Relaxed structures: amorphous Ta54La30Nb16 oxide

A learned potential made each cell by melting and quenching, and DFT then relaxed it at 0 K.

A cell of the glass, with its volume free (La10Nb5O70Ta17), relaxed in r2SCAN+rVV10:
102
Lattice="11.1896 0 0 0 11.1896 0 0 0 11.1896" pbc="T T T"
Ta 3.456 10.776 0.095
O 7.88 6.947 0.241
O 7.987 10.924 0.24
O 0.849 8.904 0.493
O 5.305 10.997 0.562
La 10.902 2.118 1.092
O 4.817 2.511 1.091
O 5.241 6.512 1.232
O 3.246 9.098 1.309
O 3.338 4.487 1.419
O 2.785 0.488 1.527
O 6.785 4.265 1.587
O 8.456 1.839 1.741
O 0.716 6.423 1.74
O 8.71 8.915 1.83
O 5.987 8.858 1.953
Ta 8.611 10.707 1.986
O 10.506 11.15 2.01
La 9.568 6.826 2.099
O 9.589 4.255 2.2
Ta 1.695 8.378 2.193
Ta 1.94 5.19 2.476
O 0.995 3.52 2.611
Ta 4.968 3.758 2.558
Nb 8.14 3.397 2.876
Nb 5.675 7.358 2.946
La 4.506 10.517 3.041
O 6.982 11.16 2.992
O 2.677 6.968 3.084
O 11.101 8.645 3.083
O 1.969 9.857 3.436
O 4.88 5.437 3.481
O 7.451 6.916 3.469
O 0.881 1.13 3.696
O 3.722 2.703 3.682
O 6.163 2.762 3.668
Nb 0.097 10.536 3.752
O 9.173 10.711 4.121
O 4.649 8.308 4.165
O 8.736 2.051 4.287
Ta 1.619 2.742 4.441
O 8.024 4.592 4.414
O 2.143 4.762 4.353
O 5.493 0.437 4.848
Ta 7.542 0.545 4.754
O 10.037 6.022 5.267
Ta 4.82 2.272 5.401
Ta 7.655 6.304 5.432
La 3.495 6.428 5.439
O 0.251 3.118 5.544
O 0.174 10.45 5.607
O 2.821 1.967 5.782
O 5.889 6.477 5.864
O 1.373 7.836 5.917
O 8.22 8.065 5.868
O 6.902 2.096 5.969
O 4.763 3.992 6.084
La 9.245 3.44 6.215
O 7.59 10.712 6.454
Ta 11.113 6.665 6.612
O 2.826 10.325 6.806
Nb 1.242 9.53 6.931
O 7.865 5.177 6.953
O 1.247 5.455 7.075
O 4.852 1.388 7.236
O 10.424 8.473 7.233
Ta 8.625 9.193 7.413
O 8.778 1.639 7.683
O 3.826 6.775 7.736
Ta 6.71 1.18 7.802
La 5.727 4.953 8.018
La 2.549 1.213 8.123
O 10.143 5.995 8.206
O 0.46 10.803 8.187
O 0.311 2.324 8.433
O 9.235 10.513 8.596
O 7.828 8.077 8.666
O 6.644 2.689 8.847
O 1.631 8.452 8.754
Ta 10.127 1.12 8.979
O 3.158 3.629 9.011
O 6.528 11.139 9.165
La 0.895 4.668 9.295
Ta 3.404 7.522 9.37
O 7.607 5.274 9.644
Ta 9.125 6.55 9.805
O 5.357 6.802 9.849
O 10.119 8.238 10.03
O 4.19 9.155 10.027
Ta 0.34 9.59 10.024
O 2.049 10.727 10.015
O 3.817 1.378 10.196
O 9.43 2.224 10.308
O 2.489 6.253 10.317
O 5.225 4.228 10.498
O 10.786 0.065 10.581
La 6.544 9.173 10.71
Nb 3.491 3.149 10.811
O 10.249 5.561 10.843
La 6.781 1.733 11.072
O 1.606 3.148 11.083
Ta 6.298 5.686 11.119

A cell of the glass, with its volume free (La9Nb5O71Ta18), relaxed in r2SCAN+rVV10:
103
Lattice="11.3927 0 0 0 11.3927 0 0 0 11.3927" pbc="T T T"
O 5.264 2.48 0.034
O 6.345 10.852 0.001
O 7.637 1.645 0.212
Ta 8.417 11.038 0.338
O 10.377 0.716 0.434
O 6.928 4.616 0.429
O 3.942 0.337 0.468
Ta 0.805 0.955 0.473
O 4.468 6.252 0.501
La 3.309 3.906 0.632
O 11.136 5.127 0.604
Nb 9.296 8.052 0.562
O 1.629 10.544 0.644
O 1.341 7.85 0.684
La 5.792 8.363 0.754
Ta 5.753 0.89 1.072
O 9.511 9.887 1.434
O 2.154 5.425 1.928
O 7.772 7.413 1.947
O 10.387 7.468 1.989
O 7.606 0.027 2.057
Ta 1.706 9.16 2.122
O 1.461 1.376 2.156
Ta 0.453 6.233 2.154
O 3.678 8.688 2.243
O 6.263 2.201 2.579
La 7.165 4.429 2.707
O 5.055 0.037 2.767
O 0.308 10.286 2.831
O 3.958 3.711 2.878
O 9.223 3.473 3.181
O 1.363 7.637 3.241
O 6.07 8.994 3.249
O 5.808 6.263 3.485
O 2.618 10.441 3.479
O 11.172 5.307 3.598
La 9.369 10.878 3.726
La 3.525 6.299 3.755
Nb 7.39 7.587 3.85
Ta 4.429 9.748 3.814
O 10.945 1.485 3.937
Ta 1.176 0.358 4.001
Ta 10.796 3.423 4.146
O 1.414 3.468 4.091
Ta 6.054 1.118 4.174
O 8.339 5.934 4.378
O 8.561 8.861 4.444
Ta 3.219 3.055 4.466
O 7.732 0.895 4.772
O 2.612 1.244 4.893
O 3.964 8.384 5.017
O 5.158 2.485 5.052
O 5.073 11.003 5.222
O 0.306 10.842 5.349
O 3.529 4.462 5.62
O 2.177 6.785 5.794
O 6.805 7.271 5.916
O 10.551 3.621 5.957
O 7.57 3.803 6.185
Ta 7.978 5.605 6.284
Ta 3.077 8.073 6.879
O 2.825 10.022 6.897
O 9.209 0.363 7.015
La 0.592 5.603 7.185
O 9.57 5.773 7.166
O 4.325 1.462 7.302
O 4.97 8.94 7.288
Ta 4.769 11.077 7.294
La 5.021 3.671 7.478
La 0.583 10.67 7.644
O 6.599 11.086 7.629
La 9.133 2.566 7.675
O 6.691 5.693 7.804
O 0.146 1.588 7.936
O 4.11 6.747 7.926
Ta 6.203 7.605 7.858
O 1.49 7.8 7.992
O 7.65 8.676 8.148
O 2.387 3.534 8.204
O 10.129 9.522 8.159
Ta 8.518 10.465 8.175
O 6.801 2.863 8.818
O 11.175 3.92 9.016
Nb 1.168 2.57 9.112
O 4.183 10.947 9.112
O 11.184 6.402 9.345
O 1.581 9.576 9.674
O 8.674 0.027 9.772
O 4.541 4.559 9.786
O 5.836 7.429 9.797
O 1.682 0.717 9.982
O 8.919 3.682 10.15
Nb 4.219 6.346 10.057
O 2.308 6.366 10.123
Nb 0.99 7.839 10.079
Ta 10.19 5.117 10.405
Ta 3.14 10.544 10.574
Ta 7.034 3.169 10.668
O 10.688 8.45 10.75
O 8.943 6.413 10.91
O 3.826 8.858 10.879
O 7.95 9.152 11.121
O 1.231 2.792 11.16

A cell of the glass, with its volume free (La10Nb5O70Ta17), relaxed in r2SCAN+rVV10:
102
Lattice="11.4831 0 0 0 11.4831 0 0 0 11.4831" pbc="T T T"
O 9.435 11.463 0.012
O 3.686 1.503 0.086
O 11.074 4.611 0.256
O 3.524 7.026 0.449
O 7.002 1.382 0.542
O 0.707 9.365 0.573
O 1.267 2.723 0.73
O 8.89 3.023 0.916
La 6.727 10.176 0.867
Ta 3.23 3.052 1.055
O 10.235 7.565 1.133
La 2.286 11.103 1.086
Ta 6.938 3.438 1.23
O 5.023 3.477 1.519
O 0.207 0.846 1.823
O 7.123 5.222 1.898
Ta 8.577 6.598 1.882
O 7.72 8.325 1.918
Ta 3.007 6.484 2.092
O 2.645 4.68 2.165
Ta 11.416 8.654 2.213
La 10.89 3.228 2.34
O 4.482 9.93 2.277
O 10.053 10.102 2.469
O 9.924 5.371 2.583
O 1.445 7.352 2.562
O 3.074 1.965 2.772
O 7.505 11.041 2.853
O 1.079 10.168 3.09
O 7.238 2.875 3.172
O 4.377 6.991 3.32
Ta 11.141 11.476 3.339
O 9.512 1.29 3.417
Ta 7.631 1.093 3.824
O 8.162 6.731 3.812
Ta 4.588 8.874 3.81
O 10.679 8.093 3.888
O 5.608 0.96 4.047
La 8.462 9.161 4.21
O 0.431 4.047 4.442
O 0.464 1.418 4.479
Ta 4.032 1.841 4.452
La 6.868 5.061 4.704
La 10.608 6.064 4.758
O 6.079 9.255 4.82
O 3.383 9.314 5.07
O 5.097 3.302 5.233
O 9.068 4.3 5.243
O 10.591 10.603 5.216
O 7.926 0.35 5.548
O 3.395 0.566 5.555
Ta 0.825 2.742 5.745
O 2.713 3.104 5.794
O 8.838 7.774 6.02
O 5.031 5.749 6.19
Ta 4.188 4.248 6.749
La 4.703 10.47 6.761
O 0.759 0.941 7.035
O 11.079 3.386 6.984
Ta 11.067 10.799 7.003
O 8.435 2.416 7.139
Nb 9.186 4.113 7.123
O 7.561 5.082 7.184
O 10.318 5.935 7.165
Ta 7.771 0.637 7.501
O 5.948 0.986 7.48
O 2.618 5.061 7.614
Ta 9.383 7.481 7.726
O 10.408 9.072 7.726
O 7.243 10.179 7.671
O 9.712 0.08 7.977
O 1.037 10.278 8.216
O 5.065 3.647 8.255
O 4.801 8.84 8.535
O 3.579 0.269 8.623
O 7.656 7.506 8.561
Ta 1.777 0.536 8.794
O 1.657 2.46 9.084
O 9.221 4.637 9.22
Ta 6.807 9.224 9.328
O 7.822 1.315 9.398
La 6.614 5.458 9.366
Nb 2.568 5.557 9.418
O 0.617 4.982 9.577
O 4.385 6.098 9.556
O 10.383 7.301 9.639
O 2.203 7.383 9.586
La 5.367 1.605 9.809
O 6.05 10.794 10.133
Nb 3.974 8.187 10.166
O 10.504 2.324 10.334
La 10.743 9.698 10.337
O 8.32 9.374 10.388
O 1.112 0.137 10.476
Nb 0.637 3.255 10.498
Nb 10.071 5.668 10.514
O 5.881 8.103 10.738
O 6.649 3.67 10.836
O 2.846 4.179 10.862
Ta 8.768 1.572 11.044
O 3.457 9.686 10.985
O 8.452 6.053 11.377

A cell of the glass, with its volume free (La9Nb5O66Ta16), relaxed in r2SCAN+rVV10:
96
Lattice="11.0473 0 0 0 11.0473 0 0 0 11.0473" pbc="T T T"
O 3.91 6.5 0.112
Ta 10.24 4.406 0.204
Ta 4.657 10.447 0.19
O 0.662 10.957 0.336
O 2.084 3.295 0.422
O 9.816 8.882 0.442
Ta 6.525 2.515 0.642
La 6.826 6.32 0.606
Ta 7.841 9.568 0.737
O 5.923 4.177 1.248
O 5.493 0.967 1.297
O 10.495 6.122 1.326
O 5.99 9.034 1.288
O 3.202 10.088 1.412
O 1.203 8.43 1.525
O 10.659 3.431 1.728
O 2.089 5.306 1.828
Nb 10.583 7.801 1.959
O 8.357 7.899 2.091
Ta 1.381 10.556 2.106
O 1.68 1.283 2.438
Nb 1.881 3.424 2.435
O 7.969 10.649 2.397
O 7.299 2.309 2.482
O 10.572 10.04 2.759
La 4.084 8.352 2.992
O 8.238 5.35 3.127
O 5.964 6.803 3.123
O 3.497 3.336 3.233
Ta 6.297 0.637 3.291
O 5.053 10.376 3.366
La 5.88 4.102 3.643
La 9.56 3.298 3.831
Ta 7.68 7.007 3.804
O 1.952 9.732 3.847
O 10.854 7.528 3.884
O 0.941 3.346 4.051
Nb 9.208 10.47 4.153
O 5.394 1.899 4.362
O 9.882 1.039 4.486
O 8.259 8.642 4.675
O 7.421 0.188 4.818
O 2.483 7.347 4.776
O 4.529 5.363 5.034
Ta 0.956 8.583 5.041
O 7.527 3.368 5.292
O 4.754 8.653 5.268
O 10.45 9.65 5.508
La 2.645 2.505 5.639
O 7.673 6.184 5.63
O 9.945 4.445 5.821
O 3.794 0.416 5.874
Ta 3.367 6.21 6.099
O 2.108 4.911 6.313
Ta 4.009 9.754 6.5
La 6.278 1.554 6.588
O 1.966 9.568 6.604
Ta 8.23 4.573 6.716
O 0.608 7.449 6.728
La 9.159 7.833 6.873
O 4.351 2.841 7.347
O 3.464 7.976 7.53
O 1.401 2.489 7.571
O 4.32 5.711 7.737
O 5.397 10.354 7.684
O 9.119 3.005 7.798
O 6.685 3.947 7.753
La 0.24 4.472 7.798
O 9.111 5.769 7.941
O 8.193 9.554 7.906
O 6.004 7.759 8.206
Ta 1.517 8.402 8.254
O 7.558 0.964 8.437
Ta 5.007 3.994 8.702
O 10.538 0.513 8.879
O 10.704 8.452 8.923
Ta 6.666 9.383 8.87
Nb 9.016 1.715 9.185
Ta 4.409 7.073 9.24
O 1.605 9.969 9.259
O 2.312 6.996 9.365
O 3.209 4.272 9.536
La 1.787 1.657 9.644
O 5.698 5.652 9.704
O 10.619 3.044 9.914
O 5.533 2.743 10.042
O 4.603 8.883 10.003
O 3.809 0.523 10.113
Nb 10.636 10.037 10.082
O 0.6 5.377 10.242
O 7.539 8.256 10.328
O 6.54 10.602 10.487
O 8.935 10.865 10.602
O 8.185 2.338 10.832
O 8.51 4.923 11.002
Ta 2.386 5.27 10.967

A cell of the glass, with its volume free (La9Nb5O66Ta16), relaxed in r2SCAN+rVV10:
96
Lattice="11.2107 0 0 0 11.2107 0 0 0 11.2107" pbc="T T T"
La 3.371 7.509 0.024
O 2.474 2.327 0.338
O 6.744 1.692 0.446
O 9.446 4.117 0.463
Ta 2.696 0.229 0.624
O 2.309 9.616 0.735
O 2.196 5.552 0.911
O 0.713 0.51 1.132
Nb 7.998 2.838 1.091
La 7.828 10.672 1.102
O 11.162 8.175 1.211
Ta 2.586 3.817 1.539
La 10.914 5.836 1.574
O 4.868 6.912 1.828
O 4.366 3.658 1.883
Nb 0.216 9.976 1.91
O 0.502 3.714 2.005
O 3.511 0.329 2.32
O 8.643 1.582 2.261
O 6.812 8.946 2.329
O 7.361 4.108 2.396
O 9.82 10.35 2.604
O 8.952 6.321 2.675
Nb 5.67 7.817 3.133
O 1.361 9.791 3.388
O 2.38 3.503 3.498
O 4.101 8.796 3.627
La 4.426 2.162 3.702
Ta 8.112 5.179 3.804
Ta 0.412 3.58 3.926
O 0.013 1.744 4.008
O 9.673 3.936 4.038
O 0.509 5.73 4.183
O 6.624 6.488 4.207
Ta 3.033 10.213 4.341
O 6.705 2.384 4.38
O 7.423 10.713 4.425
La 8.911 1.232 4.542
O 2.373 0.826 4.737
O 4.791 11.12 4.917
O 9.208 6.393 5.272
Ta 11.018 6.595 5.715
O 7.418 4.597 5.77
Ta 0.889 1.254 5.861
O 4.602 3.119 5.873
O 0.942 3.291 5.86
O 5.874 8.691 5.884
O 2.678 9.431 5.928
Ta 6.321 10.564 5.891
O 10.834 10.995 5.917
Ta 6.393 3.032 6.148
O 10.665 8.426 6.079
O 7.207 1.212 6.586
O 10.252 2.083 6.743
La 7.339 6.944 6.69
O 1.513 6.911 6.948
O 8.198 9.857 6.869
O 10.778 5.359 7.13
Ta 9.979 9.838 7.22
La 3.821 7.853 7.283
O 1.826 1.131 7.402
O 5.475 5.837 7.692
O 5.328 10.909 7.735
Ta 11.025 3.459 7.796
O 6.311 3.177 8.144
O 1.729 4.145 8.167
O 9.169 3.638 8.489
Ta 1.296 5.992 8.624
O 6.342 8.465 8.601
O 10.01 8.534 8.665
O 10.159 11.207 8.663
La 7.832 1.522 8.973
La 2.898 2.235 9.1
O 7.835 6.202 9.089
O 3.03 6.359 9.114
O 3.749 9.003 9.214
O 0.245 2.341 9.31
Ta 5.796 4.761 9.256
O 11.021 4.951 9.53
Ta 5.207 10.252 9.487
O 4.28 3.983 9.826
O 1.645 0.3 10.021
Nb 9.076 4.905 9.977
O 0.795 7.396 9.972
O 6.98 10.845 9.978
Nb 6.826 7.761 10.228
Ta 11.003 0.706 10.268
O 7.325 3.976 10.384
O 4.193 0.323 10.505
O 5.66 6.288 10.549
Ta 10.353 8.266 10.521
O 9.35 1.504 10.904
O 9.619 6.538 10.926
O 8.371 8.607 10.979
O 5.58 8.921 11.07
O 10.467 10.133 11.061
